Relaxed structures: Fd-3m ZnGa2O4(100) on I-42m Cu2HgSiTe4(001)

1 cell of ZnGa2O4(100) on 1 of Cu2HgSiTe4(001), with [01-1] along [100]; the film is strained by +4.0% and +4.0% in the plane and −4.8% along its normal. The learned potential PET-MAD placed the film on the substrate, for up to three pairs of terminations. DFT then relaxed up to 6 Å on each side of the interface, with the rest of the substrate held and the rest of the film rigid, and the same atoms of each slab alone.

The interface (8 Cu, 18 Ga, 4 Hg, 36 O, 4 Si, 16 Te and 9 Zn atoms), relaxed in r2SCAN+rVV10:
95
Lattice="6.1213 0 0 0 6.1213 0 0 0 53.76" pbc="T T F"
Cu 3.059 0.046 6.523
Te 4.968 1.529 6.551
Te 1.196 4.625 6.551
Hg 3.053 3.045 8.048
Si 6.12 6.12 8.214
Te 1.426 1.411 9.775
Te 4.687 4.707 9.767
Cu 3.061 0 11.12
Cu 0 3.061 11.12
Te 4.463 1.659 12.47
Te 1.659 4.463 12.47
Hg 0 0 14.068
Si 3.061 3.061 14.068
Te 1.659 1.659 15.666
Te 4.463 4.463 15.666
Cu 3.061 0 17.017
Cu 0 3.061 17.017
Te 4.719 1.402 18.367
Te 1.402 4.719 18.367
Si 0 0 19.965
Hg 3.061 3.061 19.965
Te 1.402 1.402 21.563
Te 4.719 4.719 21.563
Cu 3.061 0 22.913
Cu 0 3.061 22.913
Te 4.483 1.631 24.259
Te 1.698 4.433 24.26
Hg 6.011 5.937 25.814
Si 3.07 2.988 25.89
Te 1.357 1.804 27.337
Te 4.296 4.505 27.498
Cu 0.556 4.077 28.029
O 4.427 1.277 28.816
Ga 2.902 0.368 29.081
O 1.546 5.206 29.177
Zn 5.491 1.742 30.245
O 3.014 0.101 31.033
Ga 1.464 4.761 30.995
O 5.965 3.442 31.087
O 2.999 3.557 31.105
O 5.91 0.002 31.16
Ga 4.408 4.81 31.257
Zn 2.975 1.841 32.064
O 1.253 4.803 32.979
Ga 6.053 0.205 33.072
O 1.266 1.748 33.096
O 4.698 1.759 33.107
Ga 6.052 3.276 33.072
O 4.698 4.794 33.136
Zn 2.938 4.799 34.065
O 6.039 0.394 35.007
Ga 1.452 1.742 35.048
Ga 4.513 1.742 35.047
O 6.051 3.094 35.008
O 2.979 0.392 35.087
O 2.989 3.092 35.087
Zn 6.043 4.805 36.038
Ga 2.982 0.213 37.029
O 1.631 1.747 36.99
O 4.333 1.736 36.99
Ga 2.984 3.273 37.029
O 1.632 4.808 37.069
O 4.332 4.799 37.068
Zn 6.043 1.741 38.02
O 2.99 0.033 38.972
O 2.978 3.454 38.97
Ga 1.452 4.803 39.011
Ga 4.513 4.803 39.011
O 6.05 0.031 39.051
O 6.04 3.453 39.05
Zn 2.983 1.744 40.002
Ga 6.045 0.212 40.993
O 1.271 1.738 41.032
O 4.693 1.747 41.033
Ga 6.043 3.274 40.993
O 1.272 4.797 40.954
O 4.692 4.808 40.953
Zn 2.983 4.733 41.98
O 3.016 0.396 42.876
O 6.021 0.404 42.929
O 6.036 3.081 42.941
Ga 1.471 1.754 42.966
Ga 4.513 1.764 42.973
O 2.993 3.059 43.087
Zn 5.912 4.795 43.934
Ga 3.009 0.081 44.738
O 1.678 1.588 44.884
O 1.569 4.875 44.869
O 4.354 1.639 44.989
O 4.229 4.776 44.964
Ga 3.01 3.238 45.135
Zn 6.081 1.15 45.804
Ga 1.291 4.761 46.781
O 2.372 3.388 46.91
O 0.321 0 47.23

The strained slab of Fd-3m ZnGa2O4(100) alone (18 Ga, 36 O and 9 Zn atoms), relaxed in r2SCAN+rVV10:
63
Lattice="6.1213 0 0 0 6.1213 0 0 0 32" pbc="T T F"
O 4.252 1.375 6.81
O 1.588 5.351 7.115
Ga 2.933 0.344 7.236
Zn 5.412 1.698 8.235
Ga 1.419 4.742 8.889
O 5.943 3.419 9.041
O 3.061 0.081 9.146
O 2.968 3.542 9.068
O 5.889 6.099 9.131
Ga 4.389 4.766 9.289
Zn 2.979 1.854 10.086
O 1.244 4.78 10.932
Ga 6.062 0.18 11.051
O 1.266 1.732 11.08
O 4.712 1.75 11.091
Ga 6.07 3.259 11.054
O 4.706 4.758 11.145
Zn 2.92 4.786 12.041
O 6.043 0.378 12.989
Ga 1.456 1.726 13.03
Ga 4.517 1.726 13.03
O 6.055 3.078 12.991
O 2.983 0.376 13.07
O 2.993 3.076 13.07
Zn 6.047 4.789 14.021
Ga 2.986 0.197 15.012
O 1.635 1.731 14.973
O 4.337 1.72 14.973
Ga 2.988 3.257 15.012
O 1.636 4.792 15.052
O 4.336 4.783 15.051
Zn 6.047 1.725 16.003
O 2.994 0.017 16.954
O 6.054 0.015 17.034
O 2.982 3.438 16.953
O 6.044 3.437 17.033
Ga 1.456 4.787 16.994
Ga 4.516 4.787 16.994
Zn 2.987 1.728 17.985
O 1.276 4.781 18.936
O 4.696 4.792 18.936
Ga 6.049 0.196 18.976
O 1.275 1.722 19.014
O 4.697 1.731 19.015
Ga 6.047 3.258 18.976
Zn 2.987 4.717 19.963
O 3.02 0.38 20.859
O 6.025 0.388 20.912
Ga 1.475 1.738 20.949
O 6.04 3.065 20.924
Ga 4.517 1.748 20.956
O 2.997 3.043 21.07
Zn 5.916 4.779 21.917
Ga 3.013 0.065 22.721
O 1.682 1.572 22.867
O 4.233 4.76 22.947
O 1.573 4.859 22.851
O 4.359 1.623 22.972
Ga 3.014 3.222 23.118
Zn 6.085 1.134 23.787
Ga 1.295 4.745 24.764
O 2.376 3.372 24.892
O 0.325 6.105 25.213

The interface (8 Cu, 18 Ga, 4 Hg, 36 O, 4 Si, 16 Te and 9 Zn atoms), relaxed in r2SCAN+rVV10:
95
Lattice="6.1213 0 0 0 6.1213 0 0 0 56" pbc="T T F"
Cu 3.059 0.046 7.157
Te 4.968 1.529 7.185
Te 1.196 4.625 7.185
Hg 3.053 3.045 8.682
Si 6.12 6.12 8.848
Te 1.426 1.411 10.409
Te 4.687 4.707 10.401
Cu 3.061 0 11.754
Cu 0 3.061 11.754
Te 4.463 1.659 13.104
Te 1.659 4.463 13.104
Hg 0 0 14.702
Si 3.061 3.061 14.702
Te 1.659 1.659 16.3
Te 4.463 4.463 16.3
Cu 3.061 0 17.65
Cu 0 3.061 17.65
Te 4.719 1.402 19.001
Te 1.402 4.719 19.001
Si 0 0 20.599
Hg 3.061 3.061 20.599
Te 1.402 1.402 22.196
Te 4.719 4.719 22.196
Cu 3.061 0 23.547
Cu 0 3.061 23.547
Te 4.477 1.663 24.9
Te 1.63 4.475 24.905
Si 3.082 3.102 26.492
Hg 6.049 6.078 26.58
Te 1.859 1.482 28.039
Te 4.322 4.532 28.163
Cu 6.076 2.915 28.738
O 0.343 5.42 30.393
O 5.886 2.462 30.705
Ga 0.61 0.939 30.865
Zn 0.02 4.073 31.651
O 1.713 0.987 32.493
O 4.293 0.947 32.696
O 1.796 4.023 32.714
O 4.374 4.057 32.724
Ga 3.118 2.458 32.767
Ga 3.065 5.607 32.777
Zn 6.02 0.984 33.687
O 3.054 2.684 34.68
O 6.114 2.69 34.702
Ga 1.53 4.025 34.672
Ga 4.586 4.047 34.681
O 3.032 5.382 34.691
O 6.119 5.387 34.7
Zn 3.055 0.975 35.705
O 1.345 4.031 36.617
O 4.766 4.042 36.619
O 1.346 0.971 36.697
O 4.768 0.981 36.698
Ga 6.118 2.505 36.658
Ga 6.118 5.565 36.658
Zn 3.055 4.035 37.649
Ga 1.525 0.974 38.64
Ga 4.587 0.976 38.64
O 0.002 2.325 38.601
O 6.113 5.744 38.6
O 3.061 2.324 38.679
O 3.052 5.745 38.68
Zn 6.118 4.035 39.631
O 1.705 0.982 40.582
O 4.405 0.97 40.581
Ga 3.057 2.504 40.621
Ga 3.057 5.565 40.621
O 1.707 4.041 40.661
O 4.407 4.032 40.661
Zn 6.115 0.974 41.612
O 3.052 2.684 42.564
O 6.113 2.684 42.643
Ga 1.526 4.037 42.603
Ga 4.586 4.035 42.603
O 0 5.384 42.642
O 3.063 5.385 42.564
Zn 3.059 0.974 43.549
O 1.347 0.984 44.56
O 4.769 0.958 44.562
Ga 6.104 2.506 44.59
O 1.343 4.032 44.554
O 4.765 4.036 44.556
Ga 0.007 5.573 44.582
Zn 3.049 3.951 45.556
Ga 1.582 1.018 46.47
Ga 4.547 0.959 46.48
O 6.104 2.286 46.55
O 0.021 5.843 46.522
O 3.089 2.213 46.582
O 3.033 5.749 46.716
Zn 6.119 4.072 47.692
Ga 3.093 4.504 48.36
O 1.544 3.884 48.679
O 4.734 4.594 48.811

The strained slab of Fd-3m ZnGa2O4(100) alone (18 Ga, 36 O and 9 Zn atoms), relaxed in r2SCAN+rVV10:
63
Lattice="6.1213 0 0 0 6.1213 0 0 0 32" pbc="T T F"
O 0.657 5.418 6.847
O 5.908 2.453 6.988
Ga 0.494 0.937 7.281
Zn 0.038 4.03 7.917
O 1.709 1.006 8.929
O 4.29 0.93 9.053
O 1.797 4.002 9.11
O 4.372 4.048 9.077
Ga 3.028 5.6 9.146
Ga 3.108 2.447 9.162
Zn 6.026 0.981 10.062
Ga 1.53 4.016 11.043
Ga 4.592 4.05 11.034
O 3.07 2.682 11.07
O 6.112 2.684 11.077
O 3.036 5.376 11.064
O 6.118 5.385 11.073
Zn 3.057 0.967 12.069
Ga 6.117 2.501 13.025
O 1.344 4.027 12.985
O 4.765 4.039 12.986
Ga 6.117 5.561 13.026
O 1.346 0.967 13.065
O 4.768 0.977 13.065
Zn 3.054 4.032 14.016
Ga 1.525 0.97 15.007
Ga 4.586 0.972 15.008
O 0.002 2.321 14.968
O 3.06 2.32 15.046
O 3.052 5.741 15.047
O 6.112 5.741 14.968
Zn 6.118 4.031 15.998
O 1.704 0.978 16.95
O 4.405 0.967 16.948
Ga 3.057 2.501 16.989
O 1.707 4.038 17.029
O 4.406 4.028 17.029
Ga 3.057 5.562 16.989
Zn 6.115 0.971 17.98
O 3.051 2.68 18.931
O 3.062 5.382 18.932
O 6.112 2.681 19.011
Ga 1.526 4.033 18.971
Ga 4.585 4.031 18.971
O 0 5.381 19.01
Zn 3.058 0.971 19.917
O 1.347 0.98 20.927
O 4.768 0.954 20.93
O 1.342 4.029 20.922
O 4.764 4.032 20.924
Ga 0.006 5.569 20.95
Ga 6.103 2.503 20.958
Zn 3.048 3.947 21.923
Ga 1.581 1.014 22.838
Ga 4.547 0.955 22.848
O 6.103 2.283 22.917
O 0.021 5.839 22.89
O 3.089 2.209 22.95
O 3.033 5.745 23.084
Zn 6.119 4.068 24.059
Ga 3.092 4.5 24.728
O 1.544 3.881 25.046
O 4.733 4.59 25.178
